Relaxed structures: Cmce Ba5Sb4(100) on Fd-3m Ge(100)

1 cell of Ba5Sb4(100) on 5 of Ge(100), with [001] along [01-3]; the film is strained by −1.3% and −1.8% in the plane and +1.1% along its normal. The learned potential PET-MAD placed the film on the substrate, for up to three pairs of terminations. DFT then relaxed up to 6 Å on each side of the interface, with the rest of the substrate held and the rest of the film rigid, and the same atoms of each slab alone.

The interface (30 Ba, 80 Ge, 10 H and 24 Sb atoms), relaxed in r2SCAN+rVV10:
144
Lattice="4.0008 8.0016 0 -8.0016 4.0008 0 0 0 64" pbc="T T F"
H -2.807 2.016 7.635
H -1.188 2.007 7.64
H -6.807 6.016 7.635
H -5.189 6.008 7.64
H -2.807 6.016 7.635
H -1.188 6.008 7.64
H 1.194 6.016 7.635
H 2.812 6.008 7.64
H -2.807 10.017 7.635
H -1.188 10.009 7.64
Ge -3.996 2.009 8.579
Ge 0.005 2.009 8.579
Ge -3.996 6.01 8.579
Ge 0.005 6.01 8.579
Ge -3.996 10.011 8.579
Ge 0.003 0.008 9.957
Ge -3.997 4.009 9.957
Ge 0.003 4.009 9.957
Ge -3.997 8.01 9.957
Ge 0.003 8.01 9.957
Ge -5.998 4.005 11.366
Ge -1.997 4.005 11.366
Ge 2.004 4.005 11.366
Ge -1.997 8.006 11.366
Ge 2.004 8.006 11.366
Ge -1.999 2.005 12.787
Ge -6 6.005 12.787
Ge -1.999 6.005 12.787
Ge 2.001 6.005 12.787
Ge -2 10.006 12.787
Ge -4.001 2 14.203
Ge 0 2 14.203
Ge -4.001 6.001 14.203
Ge 0 6.001 14.203
Ge -4.001 10.002 14.203
Ge 0 0 15.618
Ge -4.001 4.001 15.618
Ge 0 4.001 15.618
Ge -4.001 8.002 15.618
Ge 0 8.002 15.618
Ge -6.001 4.001 17.032
Ge -2 4.001 17.032
Ge 2 4.001 17.032
Ge -2 8.002 17.032
Ge 2 8.002 17.032
Ge -2 2 18.447
Ge -6.001 6.001 18.447
Ge -2 6.001 18.447
Ge 2 6.001 18.447
Ge -2 10.002 18.447
Ge -4.001 2 19.861
Ge 0 2 19.861
Ge -4.001 6.001 19.861
Ge 0 6.001 19.861
Ge -4.001 10.002 19.861
Ge 0 0 21.276
Ge -4.001 4.001 21.276
Ge 0 4.001 21.276
Ge -4.001 8.002 21.276
Ge 0 8.002 21.276
Ge -6.001 4.001 22.69
Ge -2 4.001 22.69
Ge 2 4.001 22.69
Ge -2 8.002 22.69
Ge 2 8.002 22.69
Ge -2 2 24.105
Ge -6.001 6.001 24.105
Ge -2 6.001 24.105
Ge 2 6.001 24.105
Ge -2 10.002 24.105
Ge 0.006 1.885 25.529
Ge -3.995 2.08 25.48
Ge -0.016 5.951 25.465
Ge -3.994 6.064 25.554
Ge -4 9.986 25.572
Ge -0.01 8.018 26.725
Ge -0.012 3.917 26.833
Ge -4.006 4.067 26.944
Ge -4.028 8.03 27.082
Ge -3.953 11.931 27.074
Ge -1.957 3.996 28.3
Ge 1.863 7.9 28.253
Ge -1.847 8.119 28.312
Ge 1.826 4.019 28.416
Ge -5.893 4.012 28.519
Ge -1.272 6.048 29.497
Ge -2.467 1.936 29.588
Ge 1.275 6.041 29.8
Ge -1.285 9.978 29.908
Ge -6.075 6.078 29.966
Sb -0.363 0.875 31.15
Sb -2.375 6.367 31.826
Ba -4.162 9.221 31.83
Ba -0.056 4.004 32.2
Ba -4.938 4.312 32.28
Ba 0.379 8.324 32.35
Sb 1.405 5.881 34.91
Sb -5.764 7.132 34.882
Sb -1.664 10.013 34.947
Ba -0.229 0.535 34.952
Sb -2.908 2.869 34.952
Ba -2.261 6.452 35.075
Ba -0.244 3.827 37.563
Ba -4.916 4.483 37.563
Ba 0.474 8.469 37.564
Ba -4.202 9.122 37.563
Sb -0.219 0.474 38.516
Sb -2.222 6.478 38.516
Sb 1.778 4.473 40.346
Sb -4.222 2.472 40.35
Ba -0.914 2.483 41.302
Ba -4.243 5.827 41.3
Ba -0.2 7.118 41.301
Ba -3.53 10.467 41.301
Ba -4.222 2.473 43.933
Ba 1.78 4.473 43.933
Sb -6.856 4.936 43.933
Sb -1.763 5.109 43.932
Sb -2.682 7.839 43.932
Sb 2.411 8.014 43.933
Ba -0.915 2.483 46.564
Ba -4.245 5.827 46.564
Ba -0.201 7.122 46.564
Ba -3.527 10.469 46.565
Sb -4.219 2.475 47.517
Sb 1.779 4.478 47.517
Sb -2.223 6.474 49.347
Sb -0.221 0.472 49.351
Ba -0.242 3.826 50.301
Ba -4.915 4.483 50.303
Ba 0.471 8.467 50.302
Ba -4.201 9.119 50.302
Ba -0.223 0.471 52.87
Ba -2.22 6.473 52.871
Sb -2.859 2.929 52.958
Sb 1.33 5.836 52.959
Sb -5.769 7.113 52.961
Sb -1.583 10.025 52.961
Ba -0.419 3.741 55.487
Ba -4.958 4.677 55.493
Ba 0.51 8.278 55.488
Ba -4.024 9.211 55.495
Sb -0.225 0.476 56.408
Sb -2.22 6.478 56.404

The strained slab of Cmce Ba5Sb4(100) alone (30 Ba and 24 Sb atoms), relaxed in r2SCAN+rVV10:
54
Lattice="4.0008 8.0016 0 -8.0016 4.0008 0 0 0 38.4" pbc="T T F"
Sb -0.191 0.447 6.765
Sb -2.192 6.448 6.765
Ba -0.347 3.729 7.592
Ba -4.911 4.603 7.591
Ba 0.528 8.292 7.594
Ba -4.036 9.167 7.592
Ba -0.19 0.446 10.239
Sb -2.832 2.899 10.176
Sb 1.357 5.805 10.176
Ba -2.191 6.447 10.238
Sb -5.739 7.089 10.176
Sb -1.549 9.996 10.176
Ba -0.213 3.798 12.831
Ba -4.886 4.455 12.831
Ba 0.504 8.44 12.832
Ba -4.171 9.094 12.831
Sb -0.188 0.446 13.784
Sb -2.191 6.45 13.784
Sb -4.191 2.444 15.618
Sb 1.808 4.445 15.614
Ba -0.883 2.454 16.57
Ba -4.213 5.798 16.568
Ba -0.17 7.09 16.569
Ba -3.499 10.438 16.569
Ba -4.192 2.444 19.201
Ba 1.81 4.444 19.201
Sb -6.826 4.907 19.201
Sb -1.732 5.08 19.2
Sb -2.652 7.81 19.2
Sb 2.441 7.985 19.201
Ba -0.885 2.454 21.832
Ba -4.214 5.798 21.832
Ba -0.17 7.093 21.832
Ba -3.497 10.441 21.833
Sb -4.189 2.446 22.785
Sb 1.809 4.449 22.785
Sb -0.19 0.443 24.619
Sb -2.193 6.445 24.615
Ba -0.212 3.797 25.569
Ba -4.884 4.454 25.57
Ba 0.502 8.438 25.57
Ba -4.17 9.09 25.57
Ba -0.193 0.442 28.138
Ba -2.189 6.444 28.139
Sb -2.829 2.9 28.226
Sb 1.361 5.807 28.227
Sb -5.738 7.084 28.229
Sb -1.552 9.996 28.229
Ba -0.389 3.713 30.755
Ba -4.927 4.649 30.761
Ba 0.541 8.25 30.756
Ba -3.993 9.182 30.763
Sb -0.194 0.447 31.676
Sb -2.189 6.449 31.672
